Relaxed structures: amorphous La44Hf30Pb20Si6 oxide

A learned potential made each cell by melting and quenching, and DFT then relaxed it at 0 K.

A cell of the glass, with its volume free (Hf12La18O63Pb8Si2), relaxed in r2SCAN+rVV10:
103
Lattice="11.8169 0 0 0 11.8169 0 0 0 11.8169" pbc="T T T"
O 8.56 0.977 0.346
O 9.733 6.206 0.388
O 8.758 3.71 0.53
O 3.025 7.262 0.609
O 2.317 3.25 0.699
La 10.878 8.247 0.732
O 9.557 10.133 0.932
Pb 7.439 10.928 0.917
O 5.291 3.245 1.059
O 2.787 9.771 1.062
Hf 1.182 11.199 1.069
Hf 10.009 2.121 1.217
La 3.897 1.347 1.302
O 5.769 5.897 1.297
La 5.339 8.242 1.305
O 11.349 0.552 1.353
O 11.105 3.922 1.709
O 0.768 6.625 1.945
Si 2.355 6.825 2.016
O 3.161 5.433 2.359
O 0.225 9.775 2.389
O 4.911 10.629 2.439
Pb 9.303 5.105 2.545
O 2.345 0.053 2.682
La 1.398 3.882 2.743
Hf 5.19 4.442 2.751
O 7.01 8.685 2.858
O 9.889 7.403 3.005
O 9.516 1.834 3.117
Hf 3.054 9.995 3.136
O 2.724 7.897 3.179
La 10.172 11.227 3.158
O 7.725 11.485 3.233
O 3.843 2.94 3.318
O 6.874 3.894 3.743
Hf 6.157 10.426 4.054
O 5.241 5.876 4.235
La 0.125 7.987 4.166
Hf 8.329 8.035 4.216
La 7.616 1.814 4.602
O 4.451 9.329 4.634
O 1.12 5.713 4.688
O 9.817 9.332 4.722
O 1.784 9.893 4.724
O 5.62 0.304 4.993
O 1.361 3.094 5.106
O 8.071 6.378 5.316
O 11.101 11.743 5.287
La 3.539 6.792 5.411
O 7.238 9.337 5.397
La 3.696 1.715 5.466
Hf 6.492 4.992 5.65
O 5.383 3.236 5.948
Si 1.163 4.56 5.859
Hf 0.624 10.648 6.152
O 9.151 1.806 6.274
O 1.699 0.491 6.531
O 0.2 8.633 6.476
Pb 8.824 10.464 6.511
La 11.504 1.966 6.662
Pb 4.008 10.109 6.701
O 11.649 4.387 6.766
O 2.484 4.924 6.76
O 5.306 5.883 7.007
O 7.721 4.214 7.114
O 3.466 8.069 7.232
La 9.174 6.1 7.647
O 9.375 8.669 7.671
O 4.03 1.383 7.916
O 5.915 9.848 8.044
O 11.753 10.735 8.127
Pb 8.623 2.586 8.336
La 4.883 3.573 8.278
O 11.212 6.665 8.438
Hf 11.347 8.668 8.467
Pb 1.959 0.151 8.849
La 1.531 5.893 8.817
La 5.178 7.671 8.784
O 0.726 1.941 8.925
O 6.592 1.911 9.044
O 7.581 7.108 9.06
La 5.249 11.722 9.312
O 1.228 8.224 9.491
Pb 8.04 9.209 9.558
O 2.897 3.713 9.791
O 9.232 4.777 9.762
O 3.394 6.823 10.032
O 3.979 9.643 10.149
O 10.236 8.904 10.249
O 5.818 4.594 10.282
O 0.589 4.787 10.693
Hf 1.304 2.749 10.75
Pb 10.499 11.206 10.795
Hf 2.518 8.706 10.94
La 7.496 6.005 11.172
La 6.9 2.538 11.34
O 11.091 2.576 11.255
Hf 10.496 4.559 11.26
O 6.521 8.127 11.289
O 0.686 9.943 11.389
O 5.45 0.723 11.484
O 1.924 0.835 11.556
La 3.846 4.977 11.568

A cell of the glass, with its volume free (Hf11La16O60Pb8Si3), relaxed in r2SCAN+rVV10:
98
Lattice="11.5845 0 0 0 11.5845 0 0 0 11.5845" pbc="T T T"
O 2.481 8.639 0.05
O 5.254 3.514 0.44
Pb 8.897 6.521 0.419
La 7.575 2.589 0.476
O 0.729 6.728 0.487
O 0.945 11.081 0.639
La 3.276 10.975 0.671
O 2.5 4.44 0.926
O 8.46 4.502 1.112
Hf 3.504 2.678 1.279
Si 1.696 7.797 1.255
O 6.284 9.866 1.341
Hf 8.12 10.897 1.304
O 10.666 2.364 1.432
O 6.899 7.009 1.367
O 8.951 9.007 1.596
O 4.683 1.037 1.65
La 0.096 4.596 1.871
O 0.731 8.852 2.073
O 8.131 1.171 2.227
La 4.681 5.803 2.196
O 1.808 1.964 2.306
O 10.159 6.284 2.313
O 2.712 7.151 2.313
Hf 7.012 8.464 2.823
O 3.308 10.361 2.888
Hf 9.9 1.673 3.142
O 3.783 3.417 3.296
La 1.103 11.389 3.281
O 6.205 4.542 3.38
O 10.264 11.246 3.367
O 5.242 7.933 3.477
La 10.435 8.273 3.502
La 5.282 11.526 3.521
La 8.305 5.233 3.593
O 7.573 10.397 3.647
O 10.039 3.665 3.708
O 1.158 4.622 3.875
O 8.219 7.489 4.056
Hf 2.039 2.783 4.254
La 3.073 8.46 4.293
O 0.142 1.942 4.496
O 2.859 0.987 4.762
O 0.675 7.442 5.044
O 9.165 1.479 5.117
Pb 5.165 3.66 5.071
O 5.979 1.498 5.211
O 1.526 10.194 5.24
Hf 8.949 11.01 5.212
O 3.373 6.323 5.27
O 9.878 9.284 5.47
Hf 1.438 5.677 5.632
Hf 10.284 3.222 5.691
O 8.611 4.274 5.833
O 4.563 10.595 5.841
O 2.557 3.728 6.052
Hf 2.734 11.394 6.422
O 11.444 4.643 6.53
O 7.51 10.812 6.585
Hf 5.852 0.339 6.769
La 0.122 8.999 6.945
O 10.326 11.266 6.981
O 1.134 0.941 7.228
Pb 7.94 8.064 7.283
La 4.281 6.187 7.421
O 3.999 1.023 7.628
Pb 7.375 4.049 7.624
O 6.601 6.127 7.624
O 1.724 6.409 7.555
O 2.363 9.873 7.748
Si 11.23 0.724 7.813
O 10.409 2.227 7.77
O 10.047 7.533 7.88
Pb 2.523 2.872 8.146
O 6.673 0.969 8.494
O 9.335 4.499 8.735
La 11.333 5.972 8.717
O 4.219 4.434 9.016
O 4.131 7.747 9.106
Si 10.052 3.129 9.209
O 11.198 0.222 9.347
La 8.498 11.373 9.366
O 0.682 8.543 9.491
Hf 2.687 8.988 9.469
O 7.56 9.145 9.539
O 11.474 3.554 9.877
Pb 5.022 1.038 9.992
O 9.125 2.195 10.133
O 4.151 10.299 10.174
Pb 5.88 4.942 10.415
Pb 2.582 5.63 10.669
La 5.869 8.576 10.855
O 7.149 0.243 11.284
La 0.302 1.483 11.308
O 2.7 1.633 11.303
O 4.583 6.382 11.439
La 11.146 9.403 11.461
O 9.642 11.087 11.554

A cell of the glass, with its volume free (Hf12La18O63Pb8Si2), relaxed in r2SCAN+rVV10:
103
Lattice="11.8307 0 0 0 11.8307 0 0 0 11.8307" pbc="T T T"
O 1.903 1.559 0.081
O 2.485 8.104 0.145
O 10.925 4.849 0.215
O 11.789 9.17 0.154
Hf 5.243 3.517 0.273
Hf 3.909 9.711 0.364
O 7.913 10.05 0.559
O 8.592 1.74 0.754
Hf 10.202 2.961 0.765
La 0.342 6.901 0.793
O 7.559 7.049 0.838
Hf 9.121 5.835 0.855
La 0.472 11.698 0.99
O 3.55 3.871 1.45
La 3.9 6.448 1.513
Hf 6.734 8.758 1.515
O 2.442 10.531 1.58
O 5.618 2.093 1.722
O 6.023 4.647 1.817
O 11.404 2.077 1.976
O 9.231 4.229 2.135
O 5.106 9.9 2.086
O 10.235 6.902 2.325
O 1.703 5.952 2.354
La 4.162 0.335 2.601
O 5.604 7.27 2.719
O 10.946 10.732 2.75
Pb 7.722 2.221 2.783
La 1.666 3.121 2.756
O 1.398 0.619 3.274
Hf 4.863 3.714 3.281
O 7.637 8.822 3.33
O 6.451 0.277 3.577
Pb 7.241 5.988 3.576
La 9.834 8.907 3.575
O 3.042 8.034 3.733
O 3.587 2.316 3.821
La 1.713 10.033 3.912
O 3.841 5.254 4.037
La 11.006 0.746 4.278
La 10.57 5.134 4.291
Hf 2.006 6.405 4.419
O 0.958 4.611 4.505
La 5.242 8.752 4.477
O 10.24 2.935 4.662
O 6.266 3.957 4.692
O 0.408 7.702 4.701
O 3.811 10.968 4.659
Si 7.004 0.075 5.082
O 8.579 0.474 5.174
O 0.033 10.711 5.497
O 6.569 10.441 5.7
O 8.837 5.341 5.847
O 6.444 6.903 5.775
O 9.395 8.226 5.936
La 8.375 2.934 6.111
O 6.113 0.978 6.188
La 4.875 5.114 6.403
O 2.651 6.313 6.443
Hf 4.611 11.184 6.533
O 4.167 9.248 6.641
Pb 2.098 2.209 6.711
La 11.52 8.891 6.76
Hf 8.157 6.995 6.861
O 3.869 3.302 7.283
O 3.384 0.528 7.583
O 11.65 6.309 7.673
O 9.798 2.514 7.869
O 6.967 3.379 7.9
Pb 7.8 10.584 7.998
Hf 1.687 6.604 8.183
O 7.205 8.216 8.348
O 1.631 8.57 8.343
O 5.577 10.907 8.421
La 5.432 1.954 8.478
O 8.77 6.038 8.631
Pb 4.767 8.711 8.669
Pb 11.045 0.947 8.835
O 5.304 5.494 8.777
O 10.404 8.629 8.835
O 1.257 2.025 8.884
Hf 10.508 6.775 9.354
O 2.752 5.538 9.474
O 7.825 0.589 9.553
La 8.47 3.037 9.704
Si 4.197 4.944 9.825
La 2.801 0.385 10.059
O 3.981 3.358 10.226
O 0.597 7.009 10.167
O 3.225 9.887 10.232
La 6.944 6.696 10.324
O 0.855 11.007 10.344
Hf 1.379 9.037 10.398
Pb 1.241 3.364 10.705
O 10.752 2.237 10.769
O 6.315 2.454 10.779
Pb 9.803 9.63 11.005
O 8.131 4.808 11.233
O 9.749 7.254 11.195
O 4.872 5.463 11.257
La 6.925 0.27 11.62
O 5.384 8.365 11.747
O 4.564 11.621 11.76

A cell of the glass, with its volume free (Hf12La18O63Pb8Si2), relaxed in r2SCAN+rVV10:
103
Lattice="12.0115 0 0 0 12.0115 0 0 0 12.0115" pbc="T T T"
O 0.917 6.467 0.119
Hf 7.397 3.936 0.18
Pb 11.362 4.865 0.18
Hf 8.601 6.818 0.286
O 7.315 8.376 0.371
O 7.781 11.732 0.361
O 10.698 10.761 0.64
O 2.748 4.531 0.797
O 5.648 4.342 1.077
La 9.512 1.087 1.164
O 8.467 5.277 1.442
La 5.094 8.59 1.472
Hf 2.494 6.501 1.553
O 4.179 2.192 1.709
O 7.835 2.63 1.679
O 9.722 7.821 1.738
La 11.99 8.505 1.677
La 8.52 9.959 1.744
O 2.491 8.551 1.994
O 4.305 6.475 2.537
Pb 2.311 2.815 2.614
O 0.822 6.363 2.684
O 6.611 9.31 2.933
La 5.886 3.125 3.107
O 10.701 1.562 3.322
O 8.553 11.778 3.256
O 0.153 9.792 3.529
Pb 8.954 7.093 3.741
Pb 9.825 3.519 3.93
O 4.387 11.216 4.022
Si 4.055 6.237 4.127
La 2.512 9.748 4.223
O 2.669 5.272 4.301
O 3.742 2.617 4.425
O 9.213 9.286 4.371
O 6.17 1.362 4.648
Hf 0.549 5.825 4.63
O 11.064 7.225 4.634
O 5.153 5.164 4.683
La 6.745 10.704 4.742
Hf 9.718 0.325 4.766
O 3.737 7.646 4.843
O 11.799 4.025 4.946
Hf 4.228 0.731 5.21
Hf 11.144 9.297 5.238
O 2.217 0.405 5.521
O 9.4 2.132 5.606
O 11.262 11.447 5.736
Hf 3.712 4.099 5.967
O 1.01 9.088 5.971
La 0.427 1.855 6.136
O 8.358 11.752 6.174
O 1.1 6.229 6.423
O 3.508 9.959 6.569
O 2.019 3.373 6.689
Pb 8.241 7.815 6.795
O 5.26 0.099 6.857
La 7.271 1.823 6.863
O 6.718 9.493 6.877
O 5.166 3.153 6.967
O 10.145 9.031 7.118
O 3.862 5.587 7.321
La 2.739 7.685 7.271
La 1.51 10.949 7.47
Hf 4.995 10.282 7.921
La 0.431 4.706 8.066
O 8.355 3.435 8.202
O 10.658 6.046 8.238
O 1.507 1.151 8.304
La 8.651 10.611 8.402
O 11.186 2.538 8.453
Pb 5.409 4.827 8.641
Pb 3.689 1.526 8.797
O 1.375 9.179 8.818
O 8.242 0.804 8.946
O 4.289 8.621 8.872
O 8.293 7.982 9.022
O 3.646 11.28 9.149
La 8.721 5.461 9.203
O 1.556 6.518 9.18
La 11.354 8.044 9.251
Hf 9.497 2.236 9.482
O 6.475 10.496 9.46
O 10.547 10.378 9.908
O 3.881 4.492 10.236
Pb 6.252 8.187 10.173
La 0.772 1.703 10.43
O 0.802 4.197 10.499
La 2.69 9.564 10.724
Hf 2.281 5.661 10.766
O 9.002 3.633 10.871
O 3.16 1.799 11.04
O 0.824 11.449 11.001
O 10.559 1.443 11.075
O 7.314 5.772 11.093
O 10.16 6.489 11.067
La 5.947 0.005 11.191
O 6.071 2.589 11.162
Si 11.498 10.538 11.235
O 0.201 9.04 11.395
O 3.368 7.155 11.758
Hf 4.284 3.265 11.94
O 4.658 10.198 11.936

A cell of the glass, with its volume free (Hf12La16O61Pb7Si3), relaxed in r2SCAN+rVV10:
99
Lattice="11.4678 0 0 0 11.4678 0 0 0 11.4678" pbc="T T T"
O 7.95 0.676 0.035
La 10.898 4.879 0.087
O 2.957 10.846 0.161
O 9.089 3.014 0.329
O 1.964 5.178 0.293
O 10.596 0.8 0.397
O 3.086 2.535 0.581
O 2.235 8.365 0.653
Si 9.191 1.431 0.846
La 1.472 1.071 1.172
O 6.404 2.845 1.197
O 4.469 6.573 1.165
O 5.487 9.944 1.186
La 4.513 4.128 1.433
O 11.025 7.094 1.475
Hf 11.088 9.131 1.595
O 9.2 9.76 1.568
O 8.238 6.089 1.953
Pb 2.325 6.742 2.03
La 6.217 0.71 2.089
O 8.742 1.327 2.432
O 10.508 4.563 2.401
O 0.983 10.391 2.404
La 3.292 9.946 2.526
O 3.914 0.747 2.57
La 8.089 3.751 2.831
La 6.035 7.402 2.822
Hf 9.82 6.548 3.138
O 5.901 4.994 3.189
O 1.541 1.869 3.377
O 3.471 3.655 3.6
La 1.008 4.336 3.605
O 10.469 8.613 3.571
O 3.944 8.04 3.695
O 6.219 10.127 4.017
La 8.666 10.089 3.976
O 5.812 2.149 4.081
Hf 3.465 1.666 4.309
O 8.092 7.668 4.257
O 11.464 6.209 4.41
O 8.845 5.17 4.522
Pb 0.01 1.061 4.871
Hf 4.862 4.556 4.872
O 3.912 11.115 4.971
O 5.579 6.59 5.209
O 0.121 3.29 5.355
Si 5.39 10.52 5.378
O 8.476 2.209 5.53
O 3.128 5.505 5.522
Hf 7.604 6.346 5.702
Hf 3.711 7.449 5.713
Pb 11.245 8.062 5.65
O 2.038 8.578 5.761
O 2.032 1.199 5.913
Hf 6.587 2.169 5.987
O 4.297 2.828 6.009
O 6.696 4.35 5.953
O 6.19 0.187 6.211
O 8.99 10.168 6.173
O 4.995 9.271 6.39
La 9.699 3.841 6.58
O 9.265 6.142 6.901
La 2.008 3.45 7.021
La 2.218 10.503 7.016
O 11.363 10.61 7.123
O 7.089 7.388 7.502
Si 9.812 10.224 7.564
O 4.001 7.261 7.698
O 11.307 2.914 7.97
O 6.281 2.421 8.073
Pb 0.667 6.399 8.11
Pb 5.524 4.984 8.3
Pb 4.571 1.012 8.355
Hf 5.555 8.468 8.359
O 9.622 8.78 8.379
O 9.398 11.336 8.709
O 2.76 2.298 8.846
Hf 8.797 6.88 8.767
O 2.196 5.006 8.963
O 7.697 5.038 9.239
O 1.62 11.116 9.197
O 1.494 7.964 9.309
La 11.341 1.158 9.351
O 10.47 5.983 9.508
O 3.833 9.271 9.576
O 6.409 9.853 9.595
O 5.597 7.03 9.763
La 3.369 6.753 10.304
La 6.973 2.637 10.409
Hf 2.524 3.532 10.425
O 4.585 4.26 10.416
O 5.299 0.921 10.542
Hf 1.719 9.574 10.458
O 8.272 7.637 10.578
La 8.732 9.94 10.642
O 0.653 2.878 10.88
Hf 4.874 10.478 10.857
O 11.298 9.708 11.111
Pb 6.98 6.028 11.295

A cell of the glass, with its volume free (Hf12La18O63Pb8Si2), relaxed in r2SCAN+rVV10:
103
Lattice="11.8289 0 0 0 11.8289 0 0 0 11.8289" pbc="T T T"
Pb 8.069 2.231 0.052
O 8.148 4.594 0.2
O 10.24 9.136 0.225
La 2.82 10.932 0.358
O 10.416 2.684 0.501
O 5.31 3.599 0.484
O 2.135 6.412 0.591
O 5.026 6.661 0.713
O 0.904 0.819 0.781
O 4.358 0.899 1.037
O 4.624 9.51 0.968
Pb 1.832 2.973 1.239
O 10.935 6.648 1.441
Hf 9.231 7.938 1.67
O 7.494 8.969 1.737
O 1.621 9.74 1.891
La 10.022 4.468 1.988
Pb 3.491 7.812 1.956
La 6.335 5.275 2.089
O 8.45 6.322 2.65
O 0.542 4.158 2.719
Pb 8.789 0.902 2.834
Pb 1.015 6.308 2.82
O 7.284 3.153 2.874
O 2.421 1.797 2.983
La 5.826 9.862 3.044
O 10.348 11.122 3.145
La 4.953 2.002 3.172
La 0.996 11.566 3.264
O 4.587 4.342 3.522
O 6.714 0.147 3.615
O 5.534 7.22 3.737
O 9.757 8.603 3.665
O 9.696 3.678 4.201
Si 10.243 10.018 4.339
O 2.879 10.684 4.642
La 1.811 3.144 4.82
Hf 7.706 3.431 4.856
O 2.517 5.419 4.903
Hf 4.558 5.836 4.935
La 7.739 7.49 4.916
O 7.097 9.655 4.873
O 0.038 1.445 4.96
O 8.752 1.355 5.049
O 11.758 9.987 4.965
O 6.843 5.212 5.064
Pb 10.789 5.906 5.197
O 3.742 1.627 5.267
O 6.198 2.279 5.449
O 9.368 10.54 5.631
Hf 7.399 11.535 5.612
Hf 10.427 2.512 5.797
La 1.795 8.82 5.832
O 3.668 7.426 6.119
Hf 3.596 11.687 6.24
O 5.538 11.147 6.347
O 11.595 4.123 6.367
O 0.317 7.109 6.458
O 4.756 4.879 6.684
O 9.222 6.574 6.662
Hf 4.781 2.805 6.83
O 8.703 3.574 6.752
O 6.373 7.444 6.995
O 2.694 3.253 7.081
O 1.78 0.006 7.262
Pb 2.326 5.599 7.303
La 11.065 11.365 7.335
O 7.78 0.249 7.576
O 3.407 9.8 7.566
O 10.656 1.784 7.666
O 4.282 1.141 7.846
La 7.094 5.368 7.76
Hf 4.694 8.087 7.816
O 0.614 9.434 7.894
La 10.663 7.799 8.108
O 6.24 3.21 8.159
Pb 8.179 2.139 8.584
La 2.111 1.847 8.82
La 10.919 4.305 8.772
O 9.906 9.875 8.924
La 5.823 11.362 8.901
O 3.964 6.669 8.953
Hf 1.995 10.44 9.008
O 5.402 9.15 9.346
O 8.946 5.359 9.55
O 11.696 6.396 9.603
O 0.521 0.001 9.721
O 3.346 11.78 10.005
O 0.274 2.865 10.061
O 6.532 5.949 10.237
O 3.449 3.144 10.281
O 6.317 1.329 10.364
O 1.958 9.283 10.604
O 7.438 10.342 10.692
Hf 9.344 10.343 10.727
La 4.023 5.4 10.893
Si 8.035 5.735 10.862
O 9.69 0.424 10.986
Hf 11.462 1.331 11.176
Hf 4.75 2.031 11.292
La 6.256 8.432 11.377
La 0.443 7.721 11.491
O 8.418 7.141 11.624
